Relaxed surfaces of CuVMoTeO8 (P-1)

Miller indices refer to the conventional cell with roughly a = 10.6 Å, b = 5.8 Å, c = 6.1 Å, alpha = 77.8°, beta = 104.1°, gamma = 87.1°. A slab's termination, or an adsorbate's site, needn't be the most stable one. Unless it was free, the lattice is the bulk crystal's, which may come from another functional.

A (10-1) slab with H2O added as an adsorbate (4 Cu, 2 H, 4 Mo, 33 O, 4 Te and 4 V atoms), relaxed in r2SCAN with the first 15 atoms held:
51
Lattice="5.8247 0 0 -1.8125 10.6593 0 0 0 25.7679" pbc="T T F"
O -0.413 3.295 6.128
O 1.13 5.603 6.385
Cu 0.899 7.254 7.024
Mo 0.487 4.168 7.234
O 2.13 3.203 7.514
O 0.771 0.808 7.822
O 0.345 8.744 7.835
O 3.593 1.034 7.917
O 3.149 9.186 8.158
O -0.77 5.278 8.258
V 5.05 0.193 8.51
Te 2.065 1.78 8.832
Te 3.265 7.215 8.91
O 0.196 3.254 9.03
V 0.371 8.687 9.505
Mo 4.83 4.387 10.019
O -1.154 7.874 10.024
O 0.417 10.222 10.036
O 5.116 0.367 10.125
O 3.247 5.582 10.087
O 1.819 7.72 10.075
O 3.927 2.999 10.607
O 0.041 5.05 11.233
Cu 4.641 1.416 11.639
Cu 1.947 5.784 11.632
O 0.748 2.147 11.934
O 2.659 4.188 12.65
O 3.343 1.603 13.188
Mo 1.732 2.798 13.195
O 1.437 6.795 13.171
O 0.161 9.894 13.249
O 2.99 10.168 13.355
O 4.301 7.609 13.523
V -1.383 9.204 13.913
O 0.539 3.874 14.198
Te 3.27 0.029 14.385
Te 4.487 5.4 14.446
V 1.511 6.922 14.793
O 1.46 1.783 14.887
O 1.646 8.55 15.257
O 2.951 6.062 15.419
O -0.019 6.293 15.511
O -1.256 9.368 15.539
O 4.417 3.911 15.7
Mo 0.185 2.843 15.931
O 5.222 1.396 16.596
H 2.237 8.411 16.922
Cu 3.486 10.289 16.925
O 1.085 3.55 17.155
H 3.51 7.929 17.651
O 2.824 8.61 17.69

A (10-1) slab with H2O added as an adsorbate (4 Cu, 2 H, 4 Mo, 33 O, 4 Te and 4 V atoms), relaxed in r2SCAN with the first 15 atoms held:
51
Lattice="5.8247 0 0 -1.8125 10.6593 0 0 0 25.7679" pbc="T T F"
O -0.413 3.295 6.128
O 1.13 5.603 6.385
Cu 0.899 7.254 7.024
Mo 0.487 4.168 7.234
O 2.13 3.203 7.514
O 0.771 0.808 7.822
O 0.345 8.744 7.835
O 3.593 1.034 7.917
O 3.149 9.186 8.158
O -0.77 5.278 8.258
V 5.05 0.193 8.51
Te 2.065 1.78 8.832
Te 3.265 7.215 8.91
O 0.196 3.254 9.03
V 0.371 8.687 9.505
Mo 4.83 4.386 10.019
O -1.154 7.873 10.024
O 0.417 10.223 10.033
O 5.116 0.364 10.124
O 3.248 5.58 10.089
O 1.82 7.722 10.073
O 3.931 2.997 10.608
O 0.044 5.046 11.233
Cu 4.644 1.412 11.639
Cu 1.953 5.763 11.637
O 0.753 2.134 11.925
O 2.664 4.165 12.659
O 3.347 1.575 13.185
Mo 1.739 2.769 13.192
O 1.44 6.771 13.178
O 0.178 9.846 13.217
O 2.999 10.142 13.358
O 4.302 7.575 13.508
V -1.371 9.169 13.891
O 0.553 3.84 14.21
Te 4.499 5.366 14.446
Te 1.453 10.649 14.373
V 1.52 6.889 14.8
O 1.443 1.729 14.868
O 1.671 8.51 15.268
O 2.963 6.027 15.419
O -0.017 6.262 15.52
O -1.211 9.329 15.515
O 4.411 3.869 15.689
Mo 0.155 2.768 15.909
O 5.147 1.31 16.499
Cu 3.504 10.219 16.894
H 2.309 8.305 16.973
O 1.038 3.418 17.177
H 3.636 7.857 17.603
O 2.938 8.518 17.697

A (10-1) slab with NH3 added as an adsorbate (4 Cu, 3 H, 4 Mo, 1 N, 32 O, 4 Te and 4 V atoms), relaxed in r2SCAN with the first 15 atoms held:
52
Lattice="5.8247 0 0 -1.8125 10.6593 0 0 0 25.7679" pbc="T T F"
O -0.413 3.295 6.128
O 1.13 5.603 6.385
Cu 0.899 7.254 7.024
Mo 0.487 4.168 7.234
O 2.13 3.203 7.514
O 0.771 0.808 7.822
O 0.345 8.744 7.835
O 3.593 1.034 7.917
O 3.149 9.186 8.158
O -0.77 5.278 8.258
V 5.05 0.193 8.51
Te 2.065 1.78 8.832
Te 3.265 7.215 8.91
O 0.196 3.254 9.03
V 0.371 8.687 9.505
Mo 4.831 4.387 10.02
O -1.154 7.875 10.025
O 0.418 10.224 10.031
O 5.117 0.366 10.124
O 3.247 5.581 10.086
O 1.82 7.721 10.074
O 3.925 3.003 10.612
O 0.042 5.051 11.233
Cu 4.631 1.412 11.637
Cu 1.953 5.767 11.631
O 0.732 2.16 11.934
O 2.648 4.181 12.678
O 3.32 1.589 13.171
Mo 1.726 2.782 13.202
O 1.446 6.754 13.184
O 0.15 9.86 13.172
O 2.979 10.16 13.307
O 4.296 7.581 13.494
V -1.393 9.186 13.851
O 0.534 3.842 14.242
Te 1.434 10.635 14.342
Te 4.511 5.392 14.475
V 1.535 6.928 14.8
O 1.425 1.737 14.876
O 1.67 8.564 15.191
O 2.987 6.086 15.452
O -0.002 6.3 15.537
O -1.234 9.368 15.47
O 4.411 3.898 15.731
Mo 0.114 2.731 15.91
O 5.076 1.256 16.417
Cu 3.395 10.168 16.91
O 0.976 3.317 17.228
H 3.548 7.762 17.221
H 2.096 8.251 17.762
N 3.087 8.469 17.793
H 3.397 8.348 18.75

A (10-1) slab (4 Cu, 4 Mo, 32 O, 4 Te and 4 V atoms), relaxed in r2SCAN with the first 15 atoms held:
48
Lattice="5.8247 0 0 -1.8125 10.6593 0 0 0 25.7679" pbc="T T F"
O -0.413 3.295 6.128
O 1.13 5.603 6.385
Cu 0.899 7.254 7.024
Mo 0.487 4.168 7.234
O 2.13 3.203 7.514
O 0.771 0.808 7.822
O 0.345 8.744 7.835
O 3.593 1.034 7.917
O 3.149 9.186 8.158
O -0.77 5.278 8.258
V 5.05 0.193 8.51
Te 2.065 1.78 8.832
Te 3.265 7.215 8.91
O 0.196 3.254 9.03
V 0.371 8.687 9.505
Mo 4.827 4.382 10.02
O -1.153 7.872 10.022
O 0.415 10.222 10.037
O 5.114 0.371 10.123
O 3.247 5.576 10.086
O 1.82 7.724 10.071
O 3.927 2.993 10.607
O 0.041 5.032 11.238
Cu 4.614 1.4 11.65
Cu 1.955 5.73 11.63
O 0.695 2.099 12.047
O 2.64 4.137 12.671
O 1.443 6.764 13.147
O 3.317 1.554 13.189
O 4.335 7.567 13.232
O 2.93 10.064 13.202
Mo 1.739 2.748 13.261
O 0.081 9.916 13.251
V -1.443 9.101 13.766
O 0.551 3.883 14.252
Te 4.504 5.346 14.435
Te 1.487 10.571 14.366
V 1.514 6.936 14.761
O 1.509 1.853 15.021
O 1.602 8.603 15.116
O 2.971 6.091 15.345
O -0.033 6.326 15.45
O -1.419 9.044 15.436
O 4.433 3.925 15.757
Mo 0.252 2.962 16.043
Cu 3.851 10.533 16.249
O 5.432 1.525 16.886
O 1.147 3.834 17.155
